Relaxed structures from a DFT study of an O vacancy near the interface of amorphous SiO2 on amorphous InGaZnO4

They can include metastable forms and reference structures, such as a clean host or a free molecule. Learned potentials proposed many of the starting structures, and made any amorphous part.

A reaction's end (Ga20H2In20O149Si35Zn20), relaxed in r2SCAN:
246
Lattice="11 0 0 0 11 0 0 0 26.3236" pbc="T T T"
O 6.868 4.569 0.031
Si 9.304 10.101 0.081
O 4.733 10.325 0.062
O 7.612 9.99 0.155
O 9.747 0.582 0.371
O 6.706 1.92 0.414
Zn 0.458 5.825 0.541
O 1.544 7.518 0.508
Zn 8.843 2.177 0.6
O 4.618 3.792 0.565
Ga 6.271 0.179 0.716
O 2.153 2.539 0.709
O 2.085 10.456 0.812
In 5.39 5.829 0.945
O 9.562 6.084 0.967
O 6.638 7.495 1.143
O 9.993 9.088 1.173
In 8.633 7.603 1.893
Ga 0.922 8.773 1.889
Zn 2.995 3.916 1.97
O 9.043 3.347 2.113
In 1.921 1.051 2.191
O 1.081 4.798 2.158
O 6.07 10.809 2.482
O 4.289 5.454 2.692
Zn 4.64 9.407 2.697
Ga 10.693 3.686 2.811
O 2.726 8.5 2.822
O 5.967 2.905 3.136
O 10.965 7.54 3.085
O 0.733 10.279 3.15
O 0.409 2.058 3.211
O 3.54 10.969 3.321
O 3.116 2.569 3.428
Zn 7.841 2.615 3.399
O 8.137 8.574 3.643
Ga 5.553 4.567 3.796
Zn 3.661 7.041 3.766
Zn 7.491 10.358 3.804
O 7.021 5.678 3.884
Zn 0.837 5.978 3.858
In 5.074 1.238 4.006
O 8.548 0.961 4.119
Ga 2.267 9.89 4.134
O 5.136 8.266 4.269
O 10.39 4.617 4.447
In 10.637 0.693 4.586
In 9.947 8.252 4.774
Zn 6.849 7.444 4.858
O 2.411 6.194 4.958
Ga 2.577 2.238 5.176
O 6.271 10.935 5.261
O 1.726 0.597 5.361
In 8.435 4.98 5.354
O 7.312 3.231 5.511
O 4.782 4.648 5.468
O 2.582 9.068 5.705
O 10.032 10.044 5.699
O 8.612 6.975 5.82
O 4.273 1.896 5.888
Zn 5.12 9.382 5.942
O 0.192 7.177 6.133
O 10.128 1.987 6.198
O 1.879 3.607 6.235
In 7.976 1.284 6.258
Zn 10.909 3.765 6.26
Ga 3.155 5.013 6.3
Ga 1.915 7.581 6.546
Ga 5.684 3.567 6.723
O 6.246 7.994 6.932
O 9.504 4.838 7.297
In 2.109 10.567 7.25
O 6.216 1.916 7.516
O 2.997 6.416 7.472
Ga 9.973 6.72 7.484
O 4.293 10.179 7.51
Zn 9.98 9.998 7.645
Ga 4.616 1 7.679
O 6.629 4.931 7.703
O 7.941 10.756 7.807
O 4.049 3.969 7.911
Ga 7.469 8.918 7.961
O 9.206 8.286 8.137
O 2.853 1.336 8.219
Zn 10.516 1.8 8.235
O 1.664 8.719 8.248
O 0.368 0.105 8.25
Zn 5.591 6.597 8.274
O 8.643 2.269 8.367
Ga 2.498 3.087 8.558
Ga 8.007 4.009 8.623
O 0.664 3.363 8.839
O 0.284 6.294 8.823
Ga 7.134 1.213 9.178
In 2.24 7.036 9.437
O 4.388 7.571 9.496
O 5.239 0.648 9.554
Ga 10.743 4.784 9.676
O 6.874 8.931 9.695
In 4.849 9.566 9.735
Zn 5.062 3.993 9.828
O 6.792 3.091 9.893
O 8.877 5.008 9.964
Zn 1.084 9.77 9.998
O 3.341 3.108 10.302
O 5.989 5.691 10.48
O 10.531 10.607 10.684
O 7.792 0.51 10.779
O 3.118 5.729 10.796
O 3.031 10.237 10.775
H 9.572 8.051 10.937
In 8.617 9.556 10.872
In 3.55 1.213 11.093
O 1.482 8.148 11.188
Ga 7.647 5.554 11.297
Ga 4.628 6.65 11.333
O 9.706 2.546 11.422
O 0.449 4.998 11.381
Zn 2.258 4.15 11.558
Ga 10.73 1.046 11.767
In 7.624 2.359 11.781
O 1.439 1.796 11.938
H 8.032 6.855 12.09
O 4.787 8.398 12.078
O 5.496 2.051 12.152
In 0.422 6.876 12.459
Zn 10.358 3.898 12.609
O 7.488 4.288 12.618
In 2.796 9.062 12.742
O 7.636 9.316 12.8
O 4.598 5.629 13.136
O 9.976 0.026 13.259
O 3.555 0.85 13.276
O 2.439 4.157 13.515
O 2.26 6.875 13.514
Ga 5.81 9.065 13.539
Si 5.096 1.318 13.569
O 10.097 5.587 13.621
Zn 8.505 7.762 13.604
O 10.358 8.335 13.57
Zn 7.981 0.041 13.663
O 5.994 10.968 13.725
O 1.351 10.096 13.792
Si 3.149 5.582 13.948
O 8.184 1.94 13.999
In 1.894 2.052 14.006
In 5.959 4.181 14.026
Si 10.797 9.842 14.046
O 10.813 2.675 14.083
O 6.676 7.699 14.515
O 4.11 9.138 14.546
O 5.208 2.431 14.711
Si 9.43 2.467 14.918
Si 9.729 5.395 15.198
O 9.027 3.961 15.45
O 3.465 5.603 15.535
O 8.674 6.599 15.552
O 10.225 9.949 15.583
O 6.382 5.255 15.653
Si 7.021 6.69 15.747
O 2.125 2.01 15.982
O 0.061 5.54 16.087
Si 4.05 9.648 16.098
O 9.732 1.488 16.167
O 5.345 10.587 16.313
O 2.731 10.482 16.506
O 7.867 10.726 16.514
Si 9.474 10.951 16.605
Si 2.476 0.975 17.136
O 4.419 3.696 17.07
Si 3.602 5.071 17.057
O 4.22 8.426 17.134
O 6.654 7.368 17.158
Si 6.488 0.155 17.273
O 6.318 1.759 17.427
O 2.096 4.886 17.649
Si 0.577 5.434 17.61
Si 5.235 7.468 17.942
O 3.79 1.379 18.019
Si 4.964 2.488 17.969
O 4.439 6.07 18.028
O 9.972 10.694 18.111
O 1.275 0.926 18.215
O 0.54 6.939 18.225
O 10.575 4.487 18.465
O 6.42 10.504 18.756
Si 10.914 0.668 19.006
O 10.05 2.017 19.255
O 5.337 3.058 19.445
O 5.683 8.053 19.394
O 2.55 8.073 19.576
Si 10.322 3.523 19.742
Si 1.103 7.344 19.675
Si 5.808 9.594 19.933
O 4.273 9.946 20.337
O 3.099 4.001 20.433
O 0.105 8.358 20.448
O 0.246 10.99 20.424
O 1.281 5.991 20.53
O 0.636 3.471 20.675
Si 4.678 3.832 20.683
O 9.09 4.067 20.667
Si 3.271 8.789 20.849
O 5.254 5.338 20.872
Si 1.74 4.553 21.081
Si 0.548 9.679 21.295
O 6.663 9.787 21.28
O 3.99 7.624 21.731
O 2.111 9.522 21.699
O 4.919 2.999 22.047
Si 4.983 6.395 22.066
Si 8.791 3.95 22.255
O 6.436 6.975 22.421
O 7.508 3.015 22.516
O 1.892 4.731 22.675
O 10.763 9.8 22.679
O 8.853 8.031 22.838
Si 6.7 10.366 22.808
O 6.028 0.834 22.921
Si 6.078 2.435 23.015
O 10.131 3.423 22.989
O 8.498 5.402 22.971
O 8.281 10.596 23.127
Si 7.815 6.865 23.211
O 4.351 5.558 23.33
Si 9.389 9.462 23.407
Si 2.894 5.068 23.885
O 6.024 9.359 23.851
O 5.768 2.925 24.53
Si 10.543 3.447 24.561
O 2.342 6.358 24.719
O 0.714 2.362 24.81
O 2.947 3.704 24.769
O 7.548 6.901 24.821
O 9.683 9.405 24.987
O 2.967 0.934 25.117
O 2.822 9.104 25.07
O 10.882 4.939 25.151
O 9.106 3.183 25.309
Si 2.224 2.382 25.419
In 6.171 8.456 25.642
In 8.689 5.271 25.651
Si 2.743 7.592 25.698
Si 3.136 10.492 25.894
Si 5.931 3.241 26.108
O 4.293 7.292 26.179

A reaction's end (Ga20H2In20O149Si35Zn20), relaxed in r2SCAN:
246
Lattice="11 0 0 0 11 0 0 0 26.3236" pbc="T T T"
O 6.875 4.553 0.041
Si 9.309 10.094 0.087
O 4.72 10.302 0.096
O 7.616 9.979 0.16
O 9.748 0.571 0.408
O 6.705 1.905 0.415
O 1.553 7.492 0.514
Zn 8.832 2.165 0.622
O 4.622 3.778 0.573
Zn 0.46 5.808 0.567
Ga 6.27 0.164 0.715
O 2.144 2.525 0.717
O 2.058 10.434 0.805
In 5.404 5.815 0.954
O 9.563 6.05 1.005
O 6.669 7.472 1.152
O 10.001 9.065 1.162
In 8.658 7.593 1.925
Ga 0.923 8.771 1.879
Zn 2.995 3.908 1.967
In 1.881 1.039 2.188
O 9.035 3.296 2.163
O 1.073 4.782 2.188
O 6.06 10.818 2.483
O 4.298 5.446 2.695
Zn 4.61 9.42 2.67
O 2.701 8.498 2.823
Ga 10.678 3.682 2.85
O 10.953 7.53 3.085
O 0.718 10.289 3.135
O 5.986 2.909 3.153
O 0.422 2.071 3.28
O 3.508 10.968 3.299
O 3.122 2.568 3.416
Zn 7.848 2.583 3.472
Zn 3.656 7.039 3.746
O 8.164 8.602 3.671
Ga 5.561 4.571 3.807
Zn 7.422 10.353 3.847
O 7.024 5.692 3.911
Zn 0.822 5.968 3.888
In 5.031 1.253 3.978
Ga 2.24 9.892 4.136
O 8.55 0.909 4.214
O 5.128 8.271 4.232
O 10.361 4.612 4.484
In 10.64 0.684 4.632
In 9.971 8.249 4.792
Zn 6.832 7.463 4.853
O 2.417 6.205 4.953
Ga 2.549 2.269 5.158
O 6.176 10.941 5.259
O 1.74 0.613 5.357
In 8.414 5.018 5.403
O 7.31 3.243 5.534
O 4.777 4.669 5.473
O 2.603 9.072 5.703
O 10.456 9.949 5.767
O 4.255 1.946 5.863
O 8.601 7.03 5.858
Zn 5.04 9.373 5.917
O 0.201 7.102 6.127
O 1.858 3.635 6.22
In 7.962 1.328 6.322
O 10.133 1.955 6.28
Zn 10.886 3.752 6.309
Ga 3.147 5.029 6.306
Ga 1.91 7.587 6.534
Ga 5.664 3.604 6.739
O 6.207 7.99 6.904
In 1.99 10.568 7.234
O 9.486 4.859 7.321
O 6.151 1.915 7.514
O 3.002 6.439 7.469
Ga 10.008 6.71 7.509
O 4.241 10.193 7.5
Ga 4.521 1.023 7.589
O 8.095 10.641 7.581
O 6.633 4.98 7.67
Zn 10.01 9.973 7.661
Ga 7.508 8.892 7.83
O 4.013 3.977 7.919
O 2.768 1.346 8.121
O 9.22 8.24 8.228
O 1.622 8.713 8.237
Zn 10.413 1.79 8.324
Zn 5.651 6.635 8.341
O 0.334 0.104 8.432
O 8.528 2.326 8.396
Ga 2.448 3.075 8.547
Ga 7.976 4.114 8.681
O 0.613 3.355 8.814
O 0.332 6.268 8.83
Ga 6.873 1.501 9.251
In 2.28 7.024 9.434
O 5.1 0.718 9.539
O 4.383 7.634 9.496
O 6.85 9.026 9.566
In 4.77 9.631 9.62
Ga 10.747 4.775 9.696
O 6.653 3.265 9.914
Zn 4.91 4.195 9.871
O 8.911 5.006 10.027
Zn 1.048 9.744 10.018
O 3.248 3.062 10.295
O 6.116 5.861 10.445
H 10.239 7.713 10.364
O 7.673 0.727 10.704
O 3.327 5.645 10.677
In 8.379 9.814 10.725
H 9.67 7.526 10.819
O 2.975 10.215 10.769
O 10.372 10.399 10.781
In 3.497 1.195 11.131
O 1.483 8.058 11.186
Ga 4.727 6.705 11.343
O 9.723 2.485 11.415
O 0.511 4.984 11.384
Ga 7.763 5.848 11.431
Zn 2.323 4.214 11.546
Ga 10.669 0.942 11.808
In 7.62 2.513 11.803
O 1.395 1.6 11.965
O 5.496 2.033 12.141
O 4.789 8.425 12.102
Zn 10.402 3.854 12.589
O 7.487 4.399 12.618
In 0.446 6.815 12.564
O 7.587 9.405 12.605
In 2.798 9.019 12.741
Zn 8.325 7.607 12.997
O 4.633 5.633 13.121
O 3.57 0.854 13.31
O 9.944 10.999 13.316
O 10.188 8.287 13.388
O 2.48 4.134 13.486
O 2.31 6.845 13.511
Si 5.117 1.342 13.576
Ga 5.816 9.091 13.558
Zn 7.971 0.049 13.672
O 10.185 5.489 13.674
O 1.275 9.903 13.783
O 6.009 10.983 13.78
Si 3.199 5.551 13.945
In 1.891 2.043 14.006
O 8.196 1.966 13.969
Si 10.707 9.713 14.009
O 10.831 2.638 14.07
In 6.028 4.233 14.077
O 6.862 7.803 14.445
O 4.126 9.126 14.562
O 5.25 2.47 14.7
Si 9.451 2.437 14.912
Si 9.768 5.359 15.248
O 9.061 3.914 15.489
O 3.491 5.562 15.528
O 6.386 5.406 15.633
O 10.168 9.808 15.557
O 8.759 6.553 15.667
Si 7.139 6.795 15.711
O 2.156 2.04 15.979
O 9.762 1.393 16.107
O 0.133 5.462 16.104
Si 4.049 9.65 16.112
O 5.347 10.58 16.341
O 2.732 10.504 16.481
O 7.87 10.695 16.522
Si 9.484 10.865 16.574
Si 2.492 0.992 17.127
O 4.487 3.693 17.067
Si 3.667 5.066 17.059
O 6.678 7.517 17.082
O 4.191 8.436 17.162
Si 6.504 0.137 17.291
O 6.346 1.743 17.436
Si 0.634 5.388 17.629
O 2.173 4.891 17.685
Si 5.28 7.497 17.905
O 3.805 1.385 18.015
Si 4.995 2.478 17.976
O 4.534 6.072 17.989
O 10.016 10.642 18.074
O 1.288 0.938 18.201
O 0.546 6.892 18.243
O 10.646 4.42 18.48
O 6.435 10.505 18.78
Si 10.931 0.63 18.981
O 10.054 1.966 19.256
O 5.722 8.041 19.378
O 5.354 3.041 19.457
O 2.552 8.015 19.596
Si 1.101 7.295 19.696
Si 10.353 3.467 19.752
Si 5.817 9.574 19.938
O 4.274 9.909 20.326
O 3.114 3.987 20.442
O 0.274 10.943 20.391
O 0.108 8.315 20.466
O 1.262 5.941 20.555
O 0.658 3.405 20.701
Si 4.692 3.815 20.691
O 9.118 4.025 20.667
O 5.274 5.319 20.881
Si 3.278 8.753 20.852
Si 1.746 4.509 21.098
Si 0.559 9.648 21.29
O 6.653 9.767 21.298
O 4.008 7.602 21.742
O 2.119 9.487 21.704
O 4.927 2.982 22.055
Si 5 6.373 22.076
Si 8.805 3.931 22.253
O 6.447 6.962 22.439
O 7.517 3.003 22.523
O 1.904 4.692 22.691
O 10.767 9.801 22.668
O 8.865 8.025 22.847
Si 6.701 10.354 22.821
O 6.032 0.822 22.936
O 8.517 5.392 22.949
Si 6.087 2.423 23.022
O 10.135 3.406 23.007
O 8.284 10.588 23.125
Si 7.835 6.849 23.211
O 4.365 5.532 23.337
Si 9.398 9.461 23.405
Si 2.91 5.04 23.894
O 6.032 9.353 23.875
O 5.775 2.918 24.536
Si 10.547 3.433 24.577
O 2.36 6.332 24.727
O 0.717 2.346 24.818
O 2.96 3.678 24.783
O 7.574 6.879 24.824
O 9.696 9.42 24.985
O 2.97 0.913 25.131
O 2.829 9.079 25.076
O 10.887 4.926 25.169
O 9.113 3.169 25.334
Si 2.227 2.362 25.426
In 8.699 5.259 25.673
Si 2.754 7.567 25.706
In 6.196 8.429 25.651
Si 3.13 10.468 25.904
Si 5.933 3.228 26.114
O 4.307 7.277 26.192

A reaction's end (Ga20H2In20O149Si35Zn20), relaxed in r2SCAN:
246
Lattice="11 0 0 0 11 0 0 0 26.3236" pbc="T T T"
O 6.87 4.563 0.034
Si 9.304 10.095 0.082
O 4.732 10.319 0.065
O 7.611 9.984 0.158
O 9.748 0.576 0.37
O 6.707 1.914 0.414
Zn 0.458 5.82 0.543
O 1.544 7.512 0.509
Zn 8.844 2.171 0.601
O 4.619 3.786 0.566
Ga 6.27 0.174 0.717
O 2.153 2.534 0.71
O 2.084 10.451 0.812
In 5.39 5.823 0.946
O 9.562 6.077 0.969
O 6.637 7.489 1.145
O 9.993 9.083 1.175
In 8.632 7.598 1.893
Ga 0.923 8.768 1.89
Zn 2.995 3.911 1.971
O 9.043 3.341 2.114
In 1.92 1.046 2.191
O 1.081 4.792 2.159
O 6.07 10.805 2.483
O 4.288 5.448 2.693
Zn 4.64 9.402 2.697
Ga 10.693 3.681 2.812
O 2.725 8.495 2.822
O 5.966 2.9 3.138
O 10.965 7.535 3.086
O 0.408 2.054 3.213
O 0.733 10.274 3.151
O 3.539 10.964 3.322
O 3.116 2.564 3.429
Zn 7.84 2.609 3.4
O 8.137 8.569 3.644
Ga 5.552 4.562 3.797
Zn 3.66 7.036 3.767
Zn 7.49 10.352 3.805
O 7.019 5.673 3.885
Zn 0.837 5.972 3.86
In 5.073 1.233 4.007
O 8.547 0.956 4.121
Ga 2.266 9.885 4.135
O 5.135 8.262 4.27
O 10.389 4.611 4.448
In 10.637 0.687 4.587
In 9.947 8.247 4.775
Zn 6.848 7.44 4.858
O 2.411 6.189 4.96
Ga 2.577 2.233 5.177
O 6.27 10.931 5.263
O 1.726 0.592 5.362
In 8.434 4.975 5.354
O 7.311 3.226 5.513
O 4.782 4.644 5.47
O 2.58 9.063 5.707
O 10.035 10.038 5.7
O 8.611 6.97 5.82
O 4.273 1.893 5.889
Zn 5.119 9.377 5.943
O 0.192 7.17 6.134
O 10.127 1.981 6.199
O 1.877 3.603 6.235
In 7.975 1.279 6.26
Zn 10.907 3.759 6.261
Ga 3.155 5.008 6.301
Ga 1.915 7.575 6.547
Ga 5.682 3.561 6.724
O 6.245 7.989 6.933
O 9.502 4.833 7.298
In 2.107 10.562 7.251
O 6.215 1.911 7.518
O 3.001 6.413 7.473
Ga 9.973 6.714 7.484
O 4.292 10.174 7.511
Zn 9.978 9.992 7.646
Ga 4.615 0.994 7.682
O 6.625 4.926 7.706
O 7.941 10.75 7.808
O 4.046 3.964 7.912
Ga 7.468 8.912 7.964
O 9.205 8.279 8.139
O 2.851 1.331 8.219
Zn 10.514 1.794 8.237
O 1.663 8.713 8.249
O 0.366 0.099 8.251
Zn 5.584 6.592 8.27
O 8.642 2.265 8.368
Ga 2.497 3.081 8.561
Ga 8.005 4.005 8.624
O 0.663 3.357 8.841
O 0.286 6.287 8.823
Ga 7.133 1.209 9.18
In 2.241 7.031 9.439
O 4.388 7.566 9.498
O 5.237 0.643 9.556
Ga 10.743 4.778 9.679
O 6.874 8.927 9.698
In 4.848 9.561 9.738
Zn 5.061 3.988 9.83
O 6.791 3.086 9.895
O 8.877 5.002 9.965
Zn 1.082 9.763 10
O 3.341 3.102 10.304
O 5.989 5.685 10.484
O 10.531 10.604 10.686
O 7.792 0.507 10.78
O 3.119 5.723 10.798
O 3.031 10.232 10.779
H 9.575 8.051 10.944
In 8.615 9.555 10.876
In 3.549 1.208 11.098
O 1.482 8.142 11.19
Ga 7.648 5.551 11.299
Ga 4.628 6.644 11.336
O 9.706 2.542 11.425
O 0.449 4.993 11.383
Zn 2.257 4.144 11.561
Ga 10.73 1.043 11.771
In 7.624 2.355 11.784
O 1.439 1.793 11.941
H 8.042 6.854 12.084
O 4.788 8.392 12.08
O 5.496 2.046 12.155
In 0.422 6.871 12.461
Zn 10.357 3.894 12.612
O 7.489 4.285 12.621
In 2.796 9.054 12.746
O 7.636 9.312 12.805
O 4.599 5.624 13.139
O 9.975 0.02 13.261
O 3.555 0.847 13.281
O 2.439 4.152 13.518
O 2.26 6.87 13.516
Ga 5.812 9.058 13.542
Si 5.096 1.314 13.573
O 10.097 5.582 13.624
Zn 8.505 7.754 13.605
O 10.357 8.329 13.573
Zn 7.98 0.036 13.672
O 5.993 10.963 13.728
O 1.35 10.09 13.793
O 8.185 1.937 14.002
In 1.895 2.048 14.01
In 5.961 4.178 14.03
Si 3.149 5.576 13.951
Si 10.797 9.836 14.048
O 10.814 2.67 14.085
O 6.679 7.691 14.516
O 4.112 9.131 14.549
O 5.21 2.427 14.714
Si 9.432 2.463 14.921
Si 9.73 5.391 15.203
O 9.029 3.956 15.454
O 3.465 5.597 15.538
O 8.677 6.594 15.56
O 10.228 9.944 15.585
O 6.385 5.249 15.658
Si 7.024 6.684 15.751
O 2.123 2.004 15.987
O 0.065 5.534 16.088
Si 4.051 9.642 16.101
O 9.734 1.483 16.17
O 5.346 10.581 16.316
O 2.733 10.477 16.508
O 7.869 10.722 16.511
Si 9.476 10.946 16.607
Si 2.477 0.968 17.14
O 4.42 3.689 17.07
Si 3.603 5.064 17.059
O 4.22 8.419 17.137
O 6.654 7.364 17.161
Si 6.491 0.149 17.275
O 6.319 1.753 17.431
Si 0.579 5.429 17.612
O 2.098 4.879 17.653
Si 5.236 7.462 17.945
O 3.791 1.373 18.021
Si 4.965 2.483 17.971
O 4.44 6.063 18.03
O 9.972 10.689 18.113
O 1.278 0.915 18.222
O 0.543 6.935 18.226
O 10.575 4.485 18.467
O 6.428 10.495 18.756
Si 10.913 0.663 19.009
O 10.051 2.014 19.252
O 5.337 3.055 19.447
O 5.684 8.047 19.397
O 2.553 8.069 19.577
Si 10.322 3.52 19.742
Si 1.106 7.34 19.676
Si 5.811 9.588 19.933
O 4.276 9.944 20.335
O 3.1 3.995 20.437
O 0.108 8.355 20.447
O 0.237 10.988 20.43
O 1.284 5.988 20.533
O 0.636 3.468 20.674
Si 4.679 3.828 20.685
O 9.09 4.062 20.668
Si 3.273 8.788 20.849
O 5.252 5.336 20.872
Si 1.74 4.549 21.082
Si 0.549 9.676 21.297
O 6.664 9.783 21.282
O 3.992 7.625 21.733
O 2.113 9.522 21.697
O 4.923 2.996 22.048
Si 4.982 6.392 22.066
Si 8.793 3.945 22.256
O 6.436 6.969 22.423
O 7.512 3.007 22.519
O 1.889 4.724 22.677
O 10.767 9.789 22.683
O 8.854 8.024 22.839
Si 6.702 10.362 22.81
O 6.03 0.829 22.924
Si 6.08 2.43 23.017
O 10.133 3.419 22.989
O 8.497 5.395 22.972
O 8.285 10.59 23.125
Si 7.814 6.859 23.212
O 4.348 5.554 23.328
Si 9.39 9.455 23.408
Si 2.893 5.063 23.886
O 6.028 9.355 23.853
O 5.77 2.922 24.532
Si 10.544 3.441 24.561
O 2.341 6.353 24.719
O 0.715 2.357 24.81
O 2.948 3.699 24.77
O 7.548 6.894 24.823
O 9.681 9.397 24.988
O 2.968 0.929 25.119
O 2.823 9.098 25.071
O 10.883 4.934 25.152
O 9.107 3.177 25.309
Si 2.225 2.377 25.419
In 6.171 8.45 25.643
In 8.69 5.265 25.652
Si 2.743 7.586 25.699
Si 3.136 10.486 25.896
Si 5.932 3.236 26.109
O 4.293 7.286 26.18

A reaction's end (Ga20H2In20O149Si35Zn20), relaxed in HSE06:
246
Lattice="11 0 0 0 11 0 0 0 26.3236" pbc="T T T"
O 6.859 4.563 0.041
O 4.711 10.335 0.05
Si 9.291 10.095 0.065
O 7.601 9.979 0.157
O 9.725 0.573 0.356
O 6.686 1.912 0.413
O 1.558 7.509 0.519
Zn 8.822 2.17 0.588
O 4.614 3.792 0.559
Zn 0.441 5.834 0.566
Ga 6.249 0.168 0.697
O 2.141 2.515 0.707
O 2.075 10.448 0.804
In 5.387 5.821 0.941
O 9.543 6.075 1.01
O 6.675 7.456 1.108
O 9.991 9.082 1.147
In 8.642 7.632 1.892
Ga 0.935 8.782 1.886
Zn 2.988 3.9 1.96
O 9.042 3.278 2.149
In 1.885 1.04 2.185
O 1.057 4.78 2.176
O 6.043 10.818 2.465
O 4.309 5.45 2.69
Zn 4.599 9.434 2.703
Ga 10.677 3.673 2.841
O 2.704 8.511 2.836
O 10.967 7.547 3.083
O 0.726 10.302 3.118
O 5.973 2.902 3.18
O 0.414 2.06 3.266
O 3.497 10.979 3.32
O 3.105 2.564 3.411
Zn 7.842 2.588 3.457
O 8.163 8.611 3.644
Ga 5.55 4.567 3.816
Zn 3.651 7.041 3.751
Zn 7.419 10.369 3.831
O 7.013 5.674 3.921
Zn 0.819 5.967 3.874
In 5.023 1.25 3.986
Ga 2.225 9.904 4.145
O 8.543 0.925 4.221
O 5.126 8.267 4.244
O 10.352 4.608 4.468
In 10.63 0.694 4.624
Zn 6.837 7.46 4.828
In 9.96 8.24 4.772
O 2.41 6.209 4.957
Ga 2.54 2.262 5.154
O 6.166 10.943 5.24
O 1.719 0.613 5.361
In 8.423 5.025 5.388
O 7.315 3.265 5.549
O 4.763 4.658 5.482
O 2.575 9.082 5.711
O 10.434 9.947 5.715
O 8.595 7.03 5.821
O 4.237 1.93 5.854
Zn 5.064 9.38 5.927
O 0.192 7.122 6.128
O 1.851 3.639 6.191
In 7.966 1.353 6.321
O 10.128 1.96 6.273
Zn 10.884 3.757 6.292
Ga 3.133 5.024 6.311
Ga 1.902 7.588 6.532
Ga 5.674 3.626 6.749
O 6.222 8.009 6.926
In 1.989 10.572 7.237
O 9.485 4.877 7.306
O 6.14 1.929 7.506
O 2.975 6.434 7.472
Ga 10.016 6.715 7.51
O 4.236 10.207 7.495
O 8.105 10.653 7.54
Ga 4.512 1.036 7.577
Zn 10.01 9.975 7.609
O 6.623 4.983 7.697
Ga 7.519 8.919 7.836
O 3.995 3.971 7.925
O 2.76 1.349 8.111
O 9.221 8.244 8.201
O 1.636 8.723 8.25
Zn 10.413 1.794 8.315
O 0.324 0.096 8.412
O 8.519 2.337 8.386
Zn 5.678 6.667 8.363
Ga 2.45 3.064 8.575
Ga 7.977 4.117 8.681
O 0.618 3.362 8.821
O 0.333 6.277 8.837
Ga 6.855 1.522 9.248
In 2.286 7.034 9.433
O 5.094 0.727 9.528
O 4.383 7.658 9.508
O 6.856 9.072 9.565
In 4.763 9.65 9.596
Ga 10.756 4.785 9.7
O 6.654 3.275 9.919
Zn 4.91 4.2 9.863
O 8.92 4.999 10.022
Zn 1.037 9.736 10.022
O 3.247 3.049 10.316
H 10.204 7.742 10.345
O 6.122 5.882 10.444
O 7.68 0.75 10.681
O 3.339 5.653 10.663
In 8.369 9.846 10.746
H 9.648 7.543 10.811
O 2.997 10.218 10.789
O 10.364 10.41 10.785
In 3.507 1.191 11.159
O 1.489 8.049 11.195
Ga 4.731 6.713 11.34
O 9.73 2.472 11.445
O 0.516 4.989 11.389
Ga 7.77 5.841 11.429
Zn 2.339 4.234 11.552
Ga 10.678 0.934 11.835
In 7.631 2.508 11.805
O 1.403 1.577 12
O 5.52 2.002 12.134
O 4.783 8.406 12.138
Zn 10.425 3.844 12.601
O 7.476 4.388 12.605
In 0.454 6.812 12.575
O 7.59 9.409 12.613
In 2.802 9.002 12.745
Zn 8.333 7.613 13.018
O 4.63 5.618 13.121
O 3.588 0.889 13.326
O 9.961 10.978 13.332
O 10.201 8.275 13.4
O 2.487 4.13 13.492
O 2.314 6.83 13.512
Si 5.142 1.346 13.579
Ga 5.818 9.091 13.574
Zn 7.983 0.04 13.71
O 10.203 5.482 13.685
O 1.287 9.863 13.801
O 6.017 10.982 13.798
O 8.224 1.958 13.969
In 1.907 2.052 14.023
Si 3.205 5.544 13.951
Si 10.719 9.696 14.026
O 10.849 2.632 14.087
In 6.04 4.252 14.072
O 6.874 7.816 14.469
O 4.134 9.137 14.573
O 5.293 2.486 14.682
Si 9.468 2.429 14.919
Si 9.78 5.349 15.253
O 9.078 3.905 15.494
O 3.499 5.557 15.531
O 6.399 5.414 15.624
O 10.166 9.798 15.569
O 8.771 6.543 15.663
Si 7.156 6.796 15.72
O 2.151 2.004 15.991
O 9.772 1.382 16.11
O 0.138 5.463 16.114
Si 4.067 9.646 16.123
O 5.357 10.582 16.357
O 2.749 10.485 16.508
O 7.877 10.706 16.54
Si 9.492 10.861 16.585
Si 2.499 0.971 17.144
O 4.48 3.69 17.073
Si 3.674 5.07 17.062
O 6.707 7.498 17.102
O 4.224 8.424 17.156
Si 6.51 0.144 17.306
O 6.343 1.747 17.455
Si 0.639 5.393 17.636
O 2.181 4.911 17.686
Si 5.304 7.489 17.909
O 3.809 1.384 18.023
Si 4.991 2.479 17.985
O 4.551 6.07 17.986
O 10.027 10.635 18.08
O 1.306 0.905 18.225
O 0.538 6.894 18.25
O 10.66 4.417 18.481
O 6.443 10.508 18.791
Si 10.94 0.618 18.991
O 10.075 1.961 19.244
O 5.735 8.044 19.378
O 5.338 3.047 19.463
O 2.541 8.022 19.593
Si 10.358 3.46 19.745
Si 1.096 7.297 19.699
Si 5.82 9.574 19.938
O 4.274 9.901 20.316
O 0.257 10.937 20.407
O 3.104 3.983 20.474
O 0.108 8.313 20.474
O 9.108 4 20.643
O 1.264 5.942 20.55
O 0.649 3.412 20.709
Si 4.682 3.813 20.703
Si 3.273 8.754 20.843
O 5.263 5.316 20.887
Si 1.734 4.515 21.109
Si 0.559 9.643 21.298
O 6.647 9.775 21.297
O 3.997 7.601 21.73
O 2.121 9.495 21.695
O 4.931 2.975 22.057
Si 4.982 6.373 22.074
Si 8.796 3.935 22.228
O 6.421 6.966 22.448
O 7.516 3.006 22.518
O 1.875 4.715 22.7
O 10.778 9.78 22.681
O 8.847 8.031 22.817
Si 6.714 10.362 22.814
O 6.045 0.826 22.943
O 8.504 5.407 22.874
Si 6.093 2.425 23.022
O 10.122 3.428 22.997
O 8.299 10.595 23.095
Si 7.829 6.846 23.18
O 4.336 5.537 23.328
Si 9.392 9.454 23.389
Si 2.888 5.05 23.896
O 6.061 9.362 23.873
O 5.779 2.925 24.532
Si 10.525 3.468 24.565
O 2.355 6.338 24.741
O 0.69 2.381 24.823
O 2.938 3.684 24.776
O 7.586 6.864 24.794
O 9.659 9.399 24.971
O 2.927 0.918 25.103
O 2.817 9.088 25.071
O 10.854 4.958 25.162
O 9.095 3.207 25.321
Si 2.202 2.369 25.416
In 6.208 8.421 25.627
In 8.682 5.277 25.691
Si 2.752 7.582 25.706
Si 3.12 10.484 25.886
Si 5.926 3.237 26.108
O 4.306 7.29 26.183
